Relaxed point defects in Sr2VO4Br (Pbcm)

Each is one defect in a periodic cell, named by the atoms that it adds and removes. Nearby atoms may have rearranged, and its site needn't be the most stable one. Unless it was free, the lattice is the bulk crystal's, which may come from another functional.

F in place of one O atom (Br8FO31Sr16V8, charge -1), loosely relaxed in r2SCAN:
64
Lattice="6.5141 -7.5301 0 -6.5141 -7.5301 0 0 0 -11.5926" pbc="T T T"
Sr 0.737 -13.192 -11.567
Sr -0.761 -1.91 -11.578
O 5.082 -6.964 -11.179
O -1.491 -6.944 -11.203
O 1.469 -3.23 -11.249
F 1.255 -10.686 -10.957
O 3.58 -9.426 -10.236
O -2.988 -9.261 -10.226
O -3.592 -5.47 -10.223
O 2.954 -5.526 -10.236
Sr 3.98 -7.348 -8.759
Br -0.474 -12.206 -8.657
Sr 2.498 -11.051 -8.683
Br 0.442 -8.403 -8.703
Sr -2.524 -7.261 -8.719
Br -0.443 -4.649 -8.717
Sr 2.507 -3.534 -8.71
Br 0.446 -0.908 -8.686
O -2.976 -9.251 -7.181
O 3.533 -9.26 -7.173
O -3.556 -5.496 -7.163
O 2.966 -5.522 -7.195
O 1.467 -3.205 -6.168
O 1.451 -10.732 -6.149
O -1.476 -6.965 -6.15
O 5.044 -6.982 -6.139
Sr 0.743 -13.169 -5.773
V -4.018 -9.408 -5.804
Sr -0.768 -9.408 -5.803
V 2.483 -9.405 -5.803
V 4.007 -5.655 -5.814
V -2.506 -5.64 -5.791
Sr 0.745 -5.644 -5.824
Sr -0.759 -1.877 -5.795
O -1.481 -11.852 -5.462
O -1.47 -4.312 -5.469
O -5.048 -8.081 -5.445
O 1.444 -8.084 -5.444
O -2.971 -9.563 -4.429
O 3.531 -9.563 -4.438
O -3.549 -5.775 -4.414
O 2.953 -5.791 -4.443
Br -0.442 -14.183 -2.902
Sr -2.523 -11.555 -2.899
Br 0.465 -10.504 -2.891
Sr -4.007 -7.758 -2.896
Sr 2.479 -7.767 -2.911
Br -0.514 -6.67 -2.948
Sr -2.508 -3.956 -2.856
Br 0.489 -2.905 -2.935
O -2.977 -9.559 -1.385
O 3.698 -9.385 -1.436
O 2.962 -5.807 -1.386
O -3.584 -5.749 -1.369
O 1.343 -8.201 -0.54
O -1.414 -4.343 -0.454
O -1.471 -11.87 -0.364
O -5.062 -8.097 -0.366
V 2.57 -9.375 -0.097
V -4.032 -9.423 -0.01
Sr -0.799 -9.37 -0.024
Sr 0.746 -5.717 -0.039
V 4.015 -5.675 -0.005
V -2.513 -5.605 -0.009
